Relaxed surfaces of ZrTi2Ga5 (I4/mmm)

Miller indices refer to the conventional cell with roughly a = 4.0 Å, c = 16.6 Å. A slab's termination, or an adsorbate's site, needn't be the most stable one. Unless it was free, the lattice is the bulk crystal's, which may come from another functional.

A (114) slab (20 Ga, 8 Ti and 4 Zr atoms), relaxed in RPBE:
32
Lattice="5.7059 0 0 2.8529 10.1412 0 0 0 22.2117" pbc="T T F"
Ga 2.853 8.658 7.309
Ga 4.3 5.907 7.351
Ga 7.112 5.907 7.351
Ga 1.429 1.046 7.46
Ga 4.277 1.046 7.46
Ti 5.706 3.372 7.585
Ti 2.853 3.601 7.75
Zr 5.706 8.55 7.721
Ti 2.853 1.733 9.885
Ga 1.427 4.334 9.884
Ga 4.279 4.334 9.884
Ga 5.706 6.828 9.872
Zr 2.853 6.945 9.947
Ga 4.253 9.55 9.942
Ga 7.159 9.55 9.942
Ti 5.706 1.977 10.031
Ti 5.706 0.138 12.18
Ti 2.853 0.383 12.326
Ga 1.4 2.707 12.269
Ga 4.306 2.707 12.269
Zr 5.706 5.311 12.265
Ga 2.853 5.429 12.34
Ga 4.28 7.922 12.328
Ga 7.132 7.922 12.328
Zr 2.853 3.707 14.49
Ti 5.706 8.656 14.462
Ti 2.853 8.884 14.627
Ga 1.429 1.069 14.752
Ga 4.277 1.069 14.752
Ga 5.706 3.598 14.903
Ga 4.259 6.349 14.861
Ga 7.153 6.349 14.861

A (114) slab with H added as an adsorbate (40 Ga, 1 H, 16 Ti and 8 Zr atoms), relaxed in RPBE with the first 32 atoms held:
65
Lattice="2.8529 10.1412 0 -11.4118 0 0 0 0 22.2117" pbc="T T F"
Ga -7.112 5.907 6.101
Ga -4.3 5.907 6.101
Ga -1.406 5.907 6.101
Ga 1.406 5.907 6.101
Ga -8.559 8.658 6.059
Ga -2.853 8.658 6.059
Ga -9.983 1.046 6.21
Ga -7.135 1.046 6.21
Ga -4.277 1.046 6.21
Ga -1.429 1.046 6.21
Ti -5.706 3.372 6.335
Ti 0 3.372 6.335
Ti -8.559 3.601 6.5
Ti -2.853 3.601 6.5
Zr -5.706 8.55 6.471
Zr 0 8.55 6.471
Ti -8.559 1.733 8.635
Ti -2.853 1.733 8.635
Ga -9.985 4.334 8.634
Ga -7.133 4.334 8.634
Ga -4.279 4.334 8.634
Ga -1.427 4.334 8.634
Ga -5.706 6.828 8.622
Ga 0 6.828 8.622
Zr -8.559 6.945 8.697
Zr -2.853 6.945 8.697
Ga -7.159 9.55 8.692
Ga -4.253 9.55 8.692
Ga -1.453 9.55 8.692
Ga 1.453 9.55 8.692
Ti -5.706 1.977 8.781
Ti 0 1.977 8.781
Ti -5.694 0.127 10.935
Ti -0.01 0.133 10.934
Ga -10.023 2.697 11.028
Ga -7.107 2.698 11.009
Ga -4.303 2.695 11.023
Ga -1.414 2.719 10.984
Zr -5.707 5.305 11.024
Zr -0.005 5.312 11.004
Ti -8.558 0.38 11.075
Ti -2.841 0.373 11.099
Ga -8.556 5.399 11.072
Ga -2.854 5.437 11.09
Ga -7.139 7.923 11.094
Ga -4.28 7.924 11.082
Ga -1.415 7.923 11.079
Ga 1.43 7.915 11.08
Zr -8.541 3.675 13.238
Zr -2.84 3.719 13.235
Ti -5.704 8.674 13.214
Ti 0.033 8.593 13.26
Ga -1.389 1.2 13.403
Ti -8.626 8.901 13.42
Ti -2.822 8.871 13.38
Ga -7.113 1.044 13.505
Ga -4.254 1.048 13.541
Ga -9.979 1.054 13.512
Ga -5.685 3.561 13.637
Ga -1.442 6.33 13.622
Ga 1.474 6.259 13.561
Ga -7.162 6.376 13.588
Ga -4.269 6.365 13.61
Ga 0.029 3.639 13.659
H 1.315 9.011 14.561

A (114) slab with H added as an adsorbate (40 Ga, 1 H, 16 Ti and 8 Zr atoms), relaxed in RPBE with the first 32 atoms held:
65
Lattice="2.8529 10.1412 0 -11.4118 0 0 0 0 22.2117" pbc="T T F"
Ga -7.112 5.907 6.101
Ga -4.3 5.907 6.101
Ga -1.406 5.907 6.101
Ga 1.406 5.907 6.101
Ga -8.559 8.658 6.059
Ga -2.853 8.658 6.059
Ga -9.983 1.046 6.21
Ga -7.135 1.046 6.21
Ga -4.277 1.046 6.21
Ga -1.429 1.046 6.21
Ti -5.706 3.372 6.335
Ti 0 3.372 6.335
Ti -8.559 3.601 6.5
Ti -2.853 3.601 6.5
Zr -5.706 8.55 6.471
Zr 0 8.55 6.471
Ti -8.559 1.733 8.635
Ti -2.853 1.733 8.635
Ga -9.985 4.334 8.634
Ga -7.133 4.334 8.634
Ga -4.279 4.334 8.634
Ga -1.427 4.334 8.634
Ga -5.706 6.828 8.622
Ga 0 6.828 8.622
Zr -8.559 6.945 8.697
Zr -2.853 6.945 8.697
Ga -7.159 9.55 8.692
Ga -4.253 9.55 8.692
Ga -1.453 9.55 8.692
Ga 1.453 9.55 8.692
Ti -5.706 1.977 8.781
Ti 0 1.977 8.781
Ti -5.708 0.128 10.933
Ti -0.002 0.137 10.926
Ga -10.014 2.707 11.024
Ga -7.109 2.703 11.016
Ga -4.304 2.707 11.022
Ga -1.39 2.7 11.018
Zr -5.711 5.314 11.013
Zr -0.006 5.317 11.006
Ti -8.57 0.389 11.087
Ti -2.855 0.397 11.086
Ga -8.561 5.428 11.094
Ga -2.855 5.406 11.088
Ga -7.131 7.925 11.075
Ga -4.283 7.918 11.07
Ga -1.433 7.912 11.07
Ga 1.422 7.922 11.072
Ti -5.689 8.646 13.209
Ti -0.022 8.639 13.202
Zr -8.552 3.702 13.253
Zr -2.81 3.685 13.256
Ti -8.536 8.886 13.37
Ti -2.866 8.86 13.381
Ga -1.492 0.909 13.544
Ga -4.31 1.037 13.49
Ga -10.017 1.089 13.501
Ga -7.138 1.051 13.505
Ga -5.686 3.59 13.622
Ga -4.257 6.34 13.611
Ga -7.148 6.357 13.609
Ga -1.453 6.35 13.64
Ga 1.487 6.401 13.644
Ga 0.1 3.91 13.692
H -1.376 2.585 14.231

A (114) slab with H added as an adsorbate (40 Ga, 1 H, 16 Ti and 8 Zr atoms), relaxed in RPBE with the first 32 atoms held:
65
Lattice="2.8529 10.1412 0 -11.4118 0 0 0 0 22.2117" pbc="T T F"
Ga -7.112 5.907 6.101
Ga -4.3 5.907 6.101
Ga -1.406 5.907 6.101
Ga 1.406 5.907 6.101
Ga -8.559 8.658 6.059
Ga -2.853 8.658 6.059
Ga -9.983 1.046 6.21
Ga -7.135 1.046 6.21
Ga -4.277 1.046 6.21
Ga -1.429 1.046 6.21
Ti -5.706 3.372 6.335
Ti 0 3.372 6.335
Ti -8.559 3.601 6.5
Ti -2.853 3.601 6.5
Zr -5.706 8.55 6.471
Zr 0 8.55 6.471
Ti -8.559 1.733 8.635
Ti -2.853 1.733 8.635
Ga -9.985 4.334 8.634
Ga -7.133 4.334 8.634
Ga -4.279 4.334 8.634
Ga -1.427 4.334 8.634
Ga -5.706 6.828 8.622
Ga 0 6.828 8.622
Zr -8.559 6.945 8.697
Zr -2.853 6.945 8.697
Ga -7.159 9.55 8.692
Ga -4.253 9.55 8.692
Ga -1.453 9.55 8.692
Ga 1.453 9.55 8.692
Ti -5.706 1.977 8.781
Ti 0 1.977 8.781
Ti -5.704 0.141 10.937
Ti 0.007 0.151 10.928
Ga -9.995 2.72 11.016
Ga -7.12 2.707 11.004
Ga -4.286 2.707 10.988
Ga -1.402 2.71 11.011
Zr -5.712 5.31 11.034
Zr -0.005 5.315 11.021
Ga -7.128 7.943 11.045
Ti -8.554 0.387 11.074
Ti -2.845 0.383 11.07
Ga -2.857 5.434 11.093
Ga -8.558 5.454 11.13
Ga -4.29 7.926 11.076
Ga -1.432 7.925 11.07
Ga 1.414 7.935 11.075
Zr -2.853 3.696 13.23
Ti -5.734 8.644 13.211
Ti -0.02 8.665 13.209
Zr -8.521 3.719 13.294
Ti -8.577 8.893 13.36
Ti -2.87 8.861 13.374
Ga -7.153 1.03 13.52
Ga -4.248 1.002 13.536
Ga -9.983 1.067 13.494
Ga -1.429 1.074 13.502
Ga -5.649 3.401 13.561
Ga 0.011 3.602 13.63
Ga -4.295 6.343 13.602
Ga -1.461 6.353 13.615
Ga 1.401 6.383 13.604
Ga -7.213 6.443 13.675
H -7.28 4.82 14.47

A (114) slab with OH added as an adsorbate (40 Ga, 1 H, 1 O, 16 Ti and 8 Zr atoms), relaxed in RPBE with the first 32 atoms held:
66
Lattice="2.8529 10.1412 0 -11.4118 0 0 0 0 22.2117" pbc="T T F"
Ga -7.112 5.907 6.101
Ga -4.3 5.907 6.101
Ga -1.406 5.907 6.101
Ga 1.406 5.907 6.101
Ga -8.559 8.658 6.059
Ga -2.853 8.658 6.059
Ga -9.983 1.046 6.21
Ga -7.135 1.046 6.21
Ga -4.277 1.046 6.21
Ga -1.429 1.046 6.21
Ti -5.706 3.372 6.335
Ti 0 3.372 6.335
Ti -8.559 3.601 6.5
Ti -2.853 3.601 6.5
Zr -5.706 8.55 6.471
Zr 0 8.55 6.471
Ti -8.559 1.733 8.635
Ti -2.853 1.733 8.635
Ga -9.985 4.334 8.634
Ga -7.133 4.334 8.634
Ga -4.279 4.334 8.634
Ga -1.427 4.334 8.634
Ga -5.706 6.828 8.622
Ga 0 6.828 8.622
Zr -8.559 6.945 8.697
Zr -2.853 6.945 8.697
Ga -7.159 9.55 8.692
Ga -4.253 9.55 8.692
Ga -1.453 9.55 8.692
Ga 1.453 9.55 8.692
Ti -5.706 1.977 8.781
Ti 0 1.977 8.781
Ti -5.721 0.117 10.928
Ti 0.006 0.139 10.946
Ga -9.981 2.74 10.934
Ga -7.108 2.68 11.021
Ga -4.299 2.69 11.01
Ga -1.382 2.702 11.034
Zr -5.688 5.284 10.987
Zr 0.009 5.329 11.017
Ti -8.573 0.359 11.123
Ti -2.855 0.377 11.068
Ga -8.556 5.398 11.052
Ga -2.844 5.43 11.096
Ga -7.132 7.926 11.138
Ga -4.306 7.916 11.11
Ga -1.429 7.924 11.082
Ga 1.443 7.927 11.104
Zr -8.582 3.694 13.233
Zr -2.873 3.692 13.239
Ti -0.007 8.672 13.222
Ga -10.112 1.322 13.258
Ti -5.721 8.557 13.371
Ti -2.896 8.86 13.382
Ga -7.158 1.035 13.541
Ga -4.311 1.034 13.492
Ga -1.481 1.073 13.509
Ga -7.151 6.15 13.454
Ti -8.526 8.93 13.5
Ga -5.722 3.541 13.63
Ga -4.252 6.286 13.623
Ga -1.44 6.37 13.631
Ga 1.473 6.401 13.623
Ga -0.047 3.734 13.68
O -7.045 8.969 14.874
H -6.903 9.63 15.57

A (114) slab with OH added as an adsorbate (40 Ga, 1 H, 1 O, 16 Ti and 8 Zr atoms), relaxed in RPBE with the first 32 atoms held:
66
Lattice="2.8529 10.1412 0 -11.4118 0 0 0 0 22.2117" pbc="T T F"
Ga -7.112 5.907 6.101
Ga -4.3 5.907 6.101
Ga -1.406 5.907 6.101
Ga 1.406 5.907 6.101
Ga -8.559 8.658 6.059
Ga -2.853 8.658 6.059
Ga -9.983 1.046 6.21
Ga -7.135 1.046 6.21
Ga -4.277 1.046 6.21
Ga -1.429 1.046 6.21
Ti -5.706 3.372 6.335
Ti 0 3.372 6.335
Ti -8.559 3.601 6.5
Ti -2.853 3.601 6.5
Zr -5.706 8.55 6.471
Zr 0 8.55 6.471
Ti -8.559 1.733 8.635
Ti -2.853 1.733 8.635
Ga -9.985 4.334 8.634
Ga -7.133 4.334 8.634
Ga -4.279 4.334 8.634
Ga -1.427 4.334 8.634
Ga -5.706 6.828 8.622
Ga 0 6.828 8.622
Zr -8.559 6.945 8.697
Zr -2.853 6.945 8.697
Ga -7.159 9.55 8.692
Ga -4.253 9.55 8.692
Ga -1.453 9.55 8.692
Ga 1.453 9.55 8.692
Ti -5.706 1.977 8.781
Ti 0 1.977 8.781
Ti -5.705 0.125 10.926
Ti -0.001 0.144 10.969
Ga -10.007 2.692 10.995
Ga -7.106 2.693 11.017
Ga -4.304 2.695 11.019
Ga -1.407 2.696 10.995
Zr -5.7 5.299 11.012
Zr -0.004 5.303 11.011
Ti -8.553 0.365 11.065
Ti -2.86 0.362 11.066
Ga -8.56 5.393 11.062
Ga -2.849 5.431 11.092
Ga -7.145 7.917 11.101
Ga -4.284 7.917 11.082
Ga -1.42 7.917 11.084
Ga 1.439 7.917 11.102
Zr -8.555 3.686 13.233
Zr -2.856 3.708 13.232
Ti -5.739 8.641 13.225
Ti 0.036 8.634 13.227
Ga -9.984 1.128 13.361
Ga -1.432 1.136 13.361
Ti -2.851 8.865 13.361
Ga -7.132 1.024 13.52
Ga -4.274 1.029 13.521
Ga -7.154 6.277 13.55
Ga -5.704 3.546 13.646
Ga -0.001 3.599 13.637
Ga 1.456 6.279 13.559
Ga -4.266 6.353 13.605
Ga -1.441 6.353 13.62
Ti -8.561 8.862 13.831
O -8.566 8.933 15.631
H -8.587 9.001 16.592

A (114) slab (40 Ga, 16 Ti and 8 Zr atoms), relaxed in RPBE with the first 32 atoms held:
64
Lattice="2.8529 10.1412 0 -11.4118 0 0 0 0 22.2117" pbc="T T F"
Ga -7.112 5.907 6.101
Ga -4.3 5.907 6.101
Ga -1.406 5.907 6.101
Ga 1.406 5.907 6.101
Ga -8.559 8.658 6.059
Ga -2.853 8.658 6.059
Ga -9.983 1.046 6.21
Ga -7.135 1.046 6.21
Ga -4.277 1.046 6.21
Ga -1.429 1.046 6.21
Ti -5.706 3.372 6.335
Ti 0 3.372 6.335
Ti -8.559 3.601 6.5
Ti -2.853 3.601 6.5
Zr -5.706 8.55 6.471
Zr 0 8.55 6.471
Ti -8.559 1.733 8.635
Ti -2.853 1.733 8.635
Ga -9.985 4.334 8.634
Ga -7.133 4.334 8.634
Ga -4.279 4.334 8.634
Ga -1.427 4.334 8.634
Ga -5.706 6.828 8.622
Ga 0 6.828 8.622
Zr -8.559 6.945 8.697
Zr -2.853 6.945 8.697
Ga -7.159 9.55 8.692
Ga -4.253 9.55 8.692
Ga -1.453 9.55 8.692
Ga 1.453 9.55 8.692
Ti -5.706 1.977 8.781
Ti 0 1.977 8.781
Ti -5.706 0.132 10.93
Ti 0 0.132 10.931
Ga -10.013 2.704 11.019
Ga -7.107 2.705 11.018
Ga -4.306 2.705 11.017
Ga -1.4 2.705 11.02
Zr -5.706 5.312 11.017
Zr -0.001 5.311 11.016
Ti -8.559 0.382 11.078
Ti -2.853 0.384 11.078
Ga -8.56 5.423 11.089
Ga -2.854 5.423 11.088
Ga -7.134 7.921 11.079
Ga -4.282 7.922 11.075
Ga -1.427 7.922 11.08
Ga 1.424 7.922 11.075
Zr -8.557 3.7 13.242
Zr -2.857 3.7 13.241
Ti -5.706 8.652 13.212
Ti 0.002 8.653 13.212
Ti -8.563 8.878 13.381
Ti -2.858 8.879 13.379
Ga -9.979 1.063 13.51
Ga -7.139 1.06 13.51
Ga -4.278 1.066 13.504
Ga -1.433 1.061 13.512
Ga -5.706 3.591 13.643
Ga -0.001 3.587 13.64
Ga -4.258 6.348 13.612
Ga -1.451 6.349 13.608
Ga 1.446 6.344 13.612
Ga -7.156 6.35 13.61
